Relaxed structures from a DFT study of the reaction O-H* + Hf(NEt2)4 → O-Hf(NEt2)3* + HNEt2 (first ligand exchange) on hydroxylated monoclinic HfO2(-111), with 2.3 terminal OH and 2.3 bridging OH per nm²

They can include metastable forms and reference structures, such as a clean host or a free molecule. Learned potentials proposed many of the starting structures, and made any amorphous part.

A slab (C12H41Hf37N3O78), relaxed in r2SCAN+rVV10 with the first 45 atoms held:
171
Lattice="11.8704 0 0 -4.9449 11.0328 0 0 0 30" pbc="T T F"
H 5.751 0.775 6.004
H 0.148 4.439 6
H 6.411 8.122 6.001
O 6.536 0.742 6.556
O 0.933 4.409 6.553
O 7.196 8.091 6.554
H 7.313 2.317 6.789
H 1.708 5.995 6.787
H -3.897 9.674 6.787
O 7.827 3.063 7.194
O 2.221 6.74 7.193
O -3.384 10.418 7.194
O 10.59 0.437 7.717
O 4.985 4.115 7.717
O -0.62 7.793 7.717
O 4.18 0.523 7.891
O -1.425 4.201 7.891
O 4.84 7.878 7.891
O 1.743 1.992 8.309
Hf 9.5 2.307 8.263
O 8.008 5.67 8.308
Hf 3.895 5.984 8.263
O 2.403 9.348 8.307
Hf -1.71 9.662 8.263
Hf 6.26 0.164 8.485
O 8.253 0.694 8.528
Hf 3.756 2.563 8.468
Hf 0.655 3.841 8.484
O 2.648 4.372 8.528
Hf -1.849 6.241 8.467
Hf 6.92 7.519 8.484
O -2.957 8.05 8.527
Hf 4.416 9.918 8.467
Hf 0.508 0.409 8.787
Hf 6.774 4.087 8.787
Hf 1.168 7.764 8.787
O 5.817 2.115 9.188
O 0.213 5.793 9.187
O 6.478 9.47 9.187
O -0.555 2.245 9.378
O 5.71 5.923 9.378
O 0.105 9.6 9.378
O 8.502 3.201 9.729
O 2.897 6.879 9.728
O -2.708 10.556 9.728
O 3.7 2.759 10.43
O -1.905 6.458 10.442
O 4.359 10.111 10.431
O 6.608 0.144 10.789
O 1.006 3.83 10.789
O 7.286 7.505 10.804
O 0.206 0.291 10.939
O 6.474 3.98 10.936
O 0.864 7.664 10.949
Hf 5.495 1.972 11.286
Hf -0.131 5.672 11.325
Hf 6.159 9.327 11.291
Hf -0.269 2.277 11.525
Hf 6.001 5.963 11.537
O 4.226 0.413 11.623
O -1.388 4.086 11.595
O 4.884 7.772 11.613
Hf 0.387 9.639 11.613
O 9.622 1.677 11.663
Hf 8.512 3.489 11.746
O 4.018 5.367 11.666
Hf 2.899 7.184 11.745
O -1.58 9.03 11.704
Hf -2.682 10.841 11.75
Hf 8.358 0.116 11.971
Hf 2.758 3.808 11.958
Hf -2.811 7.446 12.029
O 1.781 1.783 12.331
O 8.037 5.468 12.363
O 2.42 9.159 12.363
O 7.224 1.941 12.505
O 1.628 5.641 12.505
O -3.961 9.305 12.522
O 4.567 3.011 12.831
O 5.208 10.361 12.828
O -1.065 6.635 12.906
O -0.267 2.558 13.545
O 5.978 6.208 13.567
O 0.356 9.907 13.655
O 8.801 3.484 13.889
O 3.193 7.207 13.908
O 2.423 3.687 14.031
O -2.38 10.884 13.974
O -3.162 7.332 14.145
O 3.095 11.023 14.071
Hf 1.477 1.693 14.454
Hf 7.726 5.343 14.487
Hf 2.088 9.046 14.507
O 6.243 8.748 14.695
Hf -3.652 9.298 14.74
O 5.605 1.424 14.848
Hf 7.604 1.921 14.788
Hf 4.506 3.258 14.777
O 0 5.055 14.826
Hf 1.985 5.607 14.772
Hf 5.14 10.561 14.786
O 0.227 0.098 14.955
Hf -1.263 3.441 15.022
O 6.526 3.776 15.021
Hf -1.119 6.828 14.996
Hf 4.988 7.16 15.013
O 0.911 7.436 15.03
Hf -0.628 10.927 15.244
O 9.7 1.563 15.393
O 4.072 5.264 15.392
O 3.252 1.778 15.503
O 9.48 5.237 15.536
O -1.54 8.936 15.504
O 3.923 9.019 15.568
O 0.453 2.671 16.054
O 6.673 6.405 16.098
O 1.162 10.082 16.118
H 0.983 3.416 16.443
H 7.183 7.17 16.449
H 1.717 10.814 16.502
O 7.469 1.268 16.718
O 1.817 4.924 16.706
O -3.837 8.759 16.698
H 1.68 0.475 16.973
H 8.331 1.217 17.141
H 2.68 4.86 17.125
H -0.96 4.017 17.436
N -1.115 6.952 17.429
H 0.43 8.379 17.434
H 0.989 6.748 17.605
Hf -2.166 8.827 17.636
N -1.334 10.864 17.553
H 5.423 1.885 17.655
C 2.283 0.449 17.882
H 2.759 2.568 17.924
H 9.166 5.677 17.866
C 0.204 7.428 17.943
C -1.711 5.888 18.268
C -0.936 4.589 18.367
H 0.51 10.415 18.401
C 2.225 1.829 18.519
C 4.641 0.084 18.591
H 1.176 2.127 18.564
H 0.12 4.742 18.589
H 7.604 7.182 18.637
H -3.219 10.817 18.572
C 5.236 1.494 18.654
H 6.317 9.298 18.842
H 6.208 1.449 19.146
H -1.377 3.953 19.138
H 4.611 2.193 19.202
H -1.862 6.274 19.282
H 2.618 1.825 19.535
C 0.341 7.617 19.453
N -2.985 8.572 19.532
C 7.66 7.769 19.557
H 5.502 7.941 19.639
H -0.704 10.872 19.585
H 1.322 8.05 19.657
C 6.38 8.591 19.673
H -0.411 8.281 19.885
H 0.278 6.669 19.99
H 7.701 7.026 20.365
H 6.339 9.152 20.609
H -1.775 9.785 20.706
C -2.704 9.216 20.805
H -3.474 9.965 21.052
H -1.83 7.476 21.764
C -2.548 8.267 21.993
H -3.493 7.795 22.266
H -2.191 8.814 22.867

A slab (C12H41Hf37N3O78), relaxed in r2SCAN+rVV10 with the first 45 atoms held:
171
Lattice="11.8704 0 0 -4.9449 11.0328 0 0 0 30" pbc="T T F"
H 5.751 0.775 6.004
H 0.148 4.439 6
H 6.411 8.122 6.001
O 6.536 0.742 6.556
O 0.933 4.409 6.553
O 7.196 8.091 6.554
H 7.313 2.317 6.789
H 1.708 5.995 6.787
H -3.897 9.674 6.787
O 7.827 3.063 7.194
O 2.221 6.74 7.193
O -3.384 10.418 7.194
O 10.59 0.437 7.717
O 4.985 4.115 7.717
O -0.62 7.793 7.717
O 4.18 0.523 7.891
O -1.425 4.201 7.891
O 4.84 7.878 7.891
O 1.743 1.992 8.309
Hf 9.5 2.307 8.263
O 8.008 5.67 8.308
Hf 3.895 5.984 8.263
O 2.403 9.348 8.307
Hf -1.71 9.662 8.263
Hf 6.26 0.164 8.485
O 8.253 0.694 8.528
Hf 3.756 2.563 8.468
Hf 0.655 3.841 8.484
O 2.648 4.372 8.528
Hf -1.849 6.241 8.467
Hf 6.92 7.519 8.484
O -2.957 8.05 8.527
Hf 4.416 9.918 8.467
Hf 0.508 0.409 8.787
Hf 6.774 4.087 8.787
Hf 1.168 7.764 8.787
O 5.817 2.115 9.188
O 0.213 5.793 9.187
O 6.478 9.47 9.187
O -0.555 2.245 9.378
O 5.71 5.923 9.378
O 0.105 9.6 9.378
O 8.502 3.201 9.729
O 2.897 6.879 9.728
O -2.708 10.556 9.728
O 3.7 2.76 10.43
O -1.905 6.459 10.443
O 4.359 10.115 10.431
O 6.609 0.144 10.788
O 1.006 3.83 10.789
O 7.286 7.503 10.803
O 0.206 0.292 10.939
O 6.475 3.982 10.937
O 0.865 7.662 10.95
Hf 5.496 1.972 11.286
Hf -0.132 5.672 11.326
Hf 6.159 9.327 11.291
Hf -0.269 2.277 11.527
Hf 6.001 5.963 11.537
O 4.226 0.413 11.621
O -1.388 4.086 11.596
O 4.883 7.772 11.61
Hf 0.387 9.639 11.605
O 9.623 1.678 11.665
Hf 8.512 3.489 11.747
O 4.018 5.366 11.666
Hf 2.9 7.18 11.744
O -1.579 9.029 11.699
Hf -2.684 10.841 11.75
Hf 8.359 0.119 11.974
Hf 2.756 3.807 11.96
Hf -2.811 7.449 12.031
O 1.78 1.784 12.334
O 8.041 5.469 12.366
O 2.423 9.159 12.359
O 7.225 1.944 12.503
O 1.628 5.638 12.507
O -3.963 9.303 12.514
O 4.566 3.013 12.827
O 5.207 10.36 12.832
O -1.065 6.636 12.909
O -0.271 2.558 13.55
O 5.984 6.219 13.566
O 0.354 9.902 13.646
O 8.805 3.483 13.892
O 3.197 7.202 13.906
O 2.427 3.682 14.04
O -2.377 10.872 13.964
O 3.097 11.027 14.077
O -3.155 7.342 14.154
Hf 1.477 1.687 14.457
Hf 7.731 5.346 14.485
Hf 2.099 9.039 14.494
O 6.247 8.752 14.703
Hf -3.647 9.309 14.746
O 5.607 1.421 14.826
Hf 7.602 1.927 14.797
Hf 4.509 3.247 14.772
O 0.001 5.056 14.835
Hf 1.989 5.605 14.778
Hf 5.14 10.563 14.79
O 0.226 0.109 14.947
Hf -1.262 3.438 15.031
O 6.521 3.783 15.004
Hf -1.117 6.831 15.002
Hf 4.991 7.161 15.014
O 0.914 7.437 15.03
Hf -0.616 10.908 15.226
O 9.684 1.562 15.415
O 4.076 5.26 15.39
O 3.259 1.741 15.491
O 9.481 5.237 15.535
O -1.521 8.945 15.524
O 3.925 9.015 15.563
O 0.463 2.668 16.063
O 6.681 6.413 16.101
O 1.19 10.088 16.085
H 0.986 3.419 16.448
H 7.183 7.178 16.45
H 1.723 10.834 16.467
O 7.395 1.353 16.75
O 1.813 4.95 16.717
O -3.824 8.867 16.701
H 2.67 4.873 17.146
H 8.236 1.302 17.212
H 1.784 0.608 17.326
H -0.99 4.008 17.434
N -1.147 6.955 17.44
H 0.355 8.43 17.506
H 3.345 2.607 17.588
H 0.971 6.815 17.567
Hf -2.159 8.858 17.664
N -1.234 10.838 17.696
H 9.148 5.66 17.857
C 0.164 7.439 17.959
C 2.546 0.657 18.112
H 5.268 1.144 18.206
H 0.768 10.497 18.188
C -1.736 5.879 18.268
C 2.825 2.126 18.413
C -0.95 4.586 18.36
H 6.254 9.173 18.442
C 4.921 0.145 18.49
H 1.868 2.636 18.544
H 7.647 7.107 18.505
H 0.109 4.745 18.559
H 2.071 0.228 19.007
H -1.372 3.95 19.142
H 5.407 7.795 19.174
H 3.409 2.266 19.321
H -1.9 6.255 19.285
C 6.236 8.498 19.3
C 7.56 7.743 19.39
C 0.305 7.535 19.476
N -3.126 8.605 19.487
H 1.223 8.076 19.714
H 0.365 6.55 19.939
H -0.53 8.058 19.945
C 4.82 0.074 20.011
H 7.529 7.039 20.233
H 6.036 9.082 20.2
H 5.756 0.448 20.433
H 4.013 0.678 20.424
H -0.252 10.084 20.365
C -3.021 9.219 20.802
H -2.274 10.012 20.761
H -3.964 9.721 21.066
H -1.699 7.765 21.74
C -2.65 8.264 21.938
H 8.464 7.493 22.086
H -2.555 8.814 22.877

A slab (C12H41Hf37N3O78), relaxed in r2SCAN+rVV10 with the first 45 atoms held:
171
Lattice="11.8704 0 0 -4.9449 11.0328 0 0 0 30" pbc="T T F"
H 5.751 0.775 6.004
H 0.148 4.439 6
H 6.411 8.122 6.001
O 6.536 0.742 6.556
O 0.933 4.409 6.553
O 7.196 8.091 6.554
H 7.313 2.317 6.789
H 1.708 5.995 6.787
H -3.897 9.674 6.787
O 7.827 3.063 7.194
O 2.221 6.74 7.193
O -3.384 10.418 7.194
O 10.59 0.437 7.717
O 4.985 4.115 7.717
O -0.62 7.793 7.717
O 4.18 0.523 7.891
O -1.425 4.201 7.891
O 4.84 7.878 7.891
O 1.743 1.992 8.309
Hf 9.5 2.307 8.263
O 8.008 5.67 8.308
Hf 3.895 5.984 8.263
O 2.403 9.348 8.307
Hf -1.71 9.662 8.263
Hf 6.26 0.164 8.485
O 8.253 0.694 8.528
Hf 3.756 2.563 8.468
Hf 0.655 3.841 8.484
O 2.648 4.372 8.528
Hf -1.849 6.241 8.467
Hf 6.92 7.519 8.484
O -2.957 8.05 8.527
Hf 4.416 9.918 8.467
Hf 0.508 0.409 8.787
Hf 6.774 4.087 8.787
Hf 1.168 7.764 8.787
O 5.817 2.116 9.188
O 0.213 5.793 9.187
O 6.478 9.47 9.187
O -0.556 2.245 9.378
O 5.71 5.923 9.378
O 0.104 9.6 9.378
O 8.502 3.201 9.728
O 2.897 6.879 9.728
O -2.708 10.556 9.728
O 3.698 2.752 10.429
O -1.906 6.455 10.442
O 4.358 10.114 10.432
O 6.607 0.145 10.789
O 1.005 3.828 10.788
O 7.286 7.504 10.803
O 0.204 0.29 10.938
O 6.475 3.981 10.936
O 0.865 7.664 10.948
Hf 5.496 1.971 11.286
Hf -0.131 5.672 11.323
Hf 6.158 9.327 11.292
Hf -0.27 2.276 11.527
Hf 6.001 5.962 11.539
O 4.223 0.414 11.628
O -1.387 4.086 11.6
O 4.884 7.772 11.611
Hf 0.384 9.639 11.605
O 9.622 1.678 11.665
Hf 8.511 3.491 11.748
O 4.017 5.367 11.662
Hf 2.9 7.183 11.745
O -1.583 9.031 11.697
Hf -2.688 10.839 11.752
Hf 8.359 0.119 11.972
Hf 2.758 3.806 11.953
Hf -2.813 7.448 12.028
O 1.772 1.779 12.34
O 8.039 5.469 12.365
O 2.418 9.162 12.36
O 7.226 1.945 12.505
O 1.63 5.639 12.505
O -3.967 9.302 12.522
O 4.572 3.019 12.822
O 5.204 10.36 12.833
O -1.056 6.645 12.899
O -0.278 2.552 13.552
O 5.981 6.208 13.569
O 0.347 9.903 13.647
O 8.8 3.493 13.898
O 3.205 7.206 13.9
O 2.423 3.68 14.019
O -2.396 10.869 13.974
O -3.163 7.335 14.14
O 3.091 11.025 14.073
Hf 1.459 1.687 14.465
Hf 7.733 5.349 14.493
Hf 2.097 9.049 14.496
O 6.238 8.747 14.705
O 5.602 1.418 14.826
Hf 7.598 1.925 14.796
Hf 4.509 3.255 14.767
O 0.004 5.052 14.816
Hf 1.99 5.591 14.762
Hf -3.659 9.285 14.757
Hf 5.133 10.563 14.791
O 0.219 0.092 14.966
Hf -1.263 3.443 15.031
O 6.523 3.778 15.018
Hf -1.091 6.843 14.986
Hf 4.988 7.155 15.016
O 0.931 7.438 15.002
Hf -0.637 10.914 15.214
O 9.675 1.562 15.407
O 4.066 5.264 15.393
O 3.26 1.765 15.465
O 9.492 5.261 15.544
O -1.536 8.925 15.501
O 3.917 9.02 15.57
O 0.414 2.667 16.075
O 6.67 6.398 16.101
O 1.154 10.094 16.105
H 0.976 3.419 16.439
H 7.178 7.156 16.47
H 1.698 10.837 16.487
O 7.402 1.302 16.741
O 1.813 4.781 16.655
O -3.831 8.732 16.715
H 1.52 0.314 17.06
H 2.66 4.717 17.105
H 8.249 1.245 17.193
H 2.097 7.307 17.231
N -0.885 6.968 17.381
H 0.229 8.746 17.42
H 2.51 1.67 17.495
H 5.175 2.054 17.528
Hf -2.147 8.763 17.649
N -1.45 10.837 17.614
H -0.268 4.985 17.671
C 2.27 0.65 17.783
H -2.009 5.257 17.755
C 0.144 7.821 18.015
C -1.043 5.656 18.062
C 1.583 7.355 18.188
H 0.518 10.726 18.331
C 4.866 1.74 18.526
C 4.552 0.248 18.559
H 1.64 6.375 18.654
H 7.926 6.819 18.711
H 6.391 8.768 18.709
H 2.103 8.084 18.814
H 4.023 2.347 18.858
H -0.204 8.105 19.035
H 0.782 1.408 19.095
C 1.599 0.685 19.151
H 5.711 1.944 19.186
H -3.764 10.753 19.434
C -0.978 5.625 19.581
H 5.712 7.418 19.639
C 7.878 7.477 19.589
C 6.514 8.161 19.608
N -2.859 8.408 19.552
H -0.667 11.016 19.589
H 2.277 1.016 19.939
H -1.128 4.594 19.907
H -0.015 5.95 19.978
H -1.752 6.243 20.027
H 7.965 6.8 20.451
H 6.403 8.807 20.481
H -1.907 9.867 20.685
C -2.563 9.006 20.846
H -3.479 9.423 21.29
H -0.91 7.773 21.539
C -1.897 8.095 21.875
H -2.49 7.203 22.083
H -1.774 8.634 22.818

A slab (C12H41Hf37N3O78), relaxed in r2SCAN+rVV10 with the first 45 atoms held:
171
Lattice="11.8704 0 0 -4.9449 11.0328 0 0 0 30" pbc="T T F"
H 5.751 0.775 6.004
H 0.148 4.439 6
H 6.411 8.122 6.001
O 6.536 0.742 6.556
O 0.933 4.409 6.553
O 7.196 8.091 6.554
H 7.313 2.317 6.789
H 1.708 5.995 6.787
H -3.897 9.674 6.787
O 7.827 3.063 7.194
O 2.221 6.74 7.193
O -3.384 10.418 7.194
O 10.59 0.437 7.717
O 4.985 4.115 7.717
O -0.62 7.793 7.717
O 4.18 0.523 7.891
O -1.425 4.201 7.891
O 4.84 7.878 7.891
O 1.743 1.992 8.309
Hf 9.5 2.307 8.263
O 8.008 5.67 8.308
Hf 3.895 5.984 8.263
O 2.403 9.348 8.307
Hf -1.71 9.662 8.263
Hf 6.26 0.164 8.485
O 8.253 0.694 8.528
Hf 3.756 2.563 8.468
Hf 0.655 3.841 8.484
O 2.648 4.372 8.528
Hf -1.849 6.241 8.467
Hf 6.92 7.519 8.484
O -2.957 8.05 8.527
Hf 4.416 9.918 8.467
Hf 0.508 0.409 8.787
Hf 6.774 4.087 8.787
Hf 1.168 7.764 8.787
O 5.817 2.116 9.188
O 0.213 5.793 9.187
O 6.478 9.47 9.187
O -0.556 2.245 9.378
O 5.71 5.923 9.378
O 0.104 9.6 9.378
O 8.502 3.201 9.728
O 2.897 6.879 9.728
O -2.708 10.556 9.728
O 3.7 2.773 10.436
O -1.904 6.447 10.436
O 4.362 10.123 10.433
O 6.612 0.149 10.786
O 1.01 3.828 10.788
O 7.278 7.51 10.792
O 0.206 0.298 10.939
O 6.469 3.98 10.943
O 0.863 7.651 10.94
Hf 5.489 1.982 11.299
Hf -0.113 5.655 11.299
Hf 6.151 9.332 11.293
Hf -0.268 2.28 11.543
Hf 0.39 9.631 11.538
O 4.221 0.414 11.604
O -1.382 4.092 11.61
Hf 5.997 5.963 11.563
O 4.882 7.77 11.599
O 9.626 1.682 11.678
O 4.025 5.356 11.691
O -1.589 9.036 11.68
Hf -2.698 10.855 11.746
Hf 8.509 3.5 11.753
Hf 2.912 7.168 11.758
Hf 8.362 0.12 11.979
Hf 2.759 3.792 11.991
Hf -2.843 7.466 11.991
O 2.428 9.147 12.345
O 1.768 1.798 12.35
O 8.029 5.477 12.353
O 7.233 1.952 12.501
O 1.631 5.623 12.512
O -3.978 9.306 12.522
O 5.216 10.354 12.849
O 4.543 2.99 12.862
O -1.054 6.671 12.86
O -0.278 2.546 13.571
O 5.993 6.271 13.594
O 0.375 9.9 13.565
O 8.806 3.519 13.913
O 3.209 7.196 13.926
O -2.406 10.888 13.904
O 2.425 3.656 14.09
O -3.168 7.343 14.093
O 3.082 11.025 14.064
Hf 1.469 1.689 14.508
Hf 7.717 5.369 14.512
Hf 2.124 9.029 14.484
O 5.596 1.391 14.769
Hf 7.592 1.922 14.786
Hf 4.49 3.208 14.835
O -0.009 5.07 14.768
Hf 1.996 5.606 14.795
Hf -1.11 6.877 14.835
O 6.275 8.768 14.82
Hf -3.613 9.299 14.757
Hf 5.153 10.575 14.81
O 0.248 0.104 14.989
Hf -1.264 3.466 15.033
O 6.505 3.757 14.968
O 0.903 7.447 15
Hf -0.6 10.825 15.031
Hf 5.022 7.161 15.12
O 9.666 1.571 15.409
O 4.058 5.256 15.394
O -1.565 8.946 15.4
O 3.908 9.032 15.493
O 3.252 1.648 15.574
O -2.354 5.324 15.575
O 0.412 2.705 16.101
O 6.742 6.338 16.082
O 1.072 10.056 16.091
H 0.94 3.454 16.49
H 1.6 10.808 16.478
O 7.34 1.279 16.716
O 1.731 4.961 16.722
O -3.841 8.83 16.792
H 8.155 1.237 17.225
H -1.061 7.513 17.226
H -2.987 8.857 17.243
H 4.663 4.153 17.318
H 2.526 4.91 17.259
H 2.684 7.48 17.305
H 7.129 3.954 17.374
H 4.451 9.955 17.423
H 5.222 2.45 17.57
H -0.203 5.963 17.599
H 6.202 10.018 17.694
Hf 7.088 7.117 17.922
C 5.157 3.454 18.004
C -0.801 6.782 18.007
H 9.31 5.551 18.079
C 5.256 9.659 18.114
N 5.322 8.192 18.175
H 2.599 8.977 18.224
C 6.559 3.984 18.305
C 2.806 7.909 18.303
C -2.065 6.299 18.715
H -0.148 7.342 18.679
N 6.587 5.336 18.823
H 4.533 3.383 18.898
H 4.323 6.521 18.903
H 2.038 7.46 18.935
C 4.175 7.603 18.888
H 7.061 3.285 18.988
N -3.016 7.353 19.022
H 10.065 0.414 19.299
C 4.99 10.371 19.439
H -1.65 8.921 19.455
H -3.971 9.863 19.491
H -1.765 5.757 19.63
H 3.971 10.205 19.792
H 4.185 7.93 19.938
C -2.481 8.354 19.913
H 5.678 10.048 20.22
C 6.356 5.434 20.26
C -3.551 9.335 20.351
H 5.415 4.929 20.533
H 6.189 6.492 20.514
H -2.042 7.867 20.803
H 7.719 3.87 20.933
H 7.508 8.81 20.862
H 8.391 5.507 20.968
H -3.148 10.086 21.034
C 7.491 4.917 21.14
H 7.221 4.994 22.196
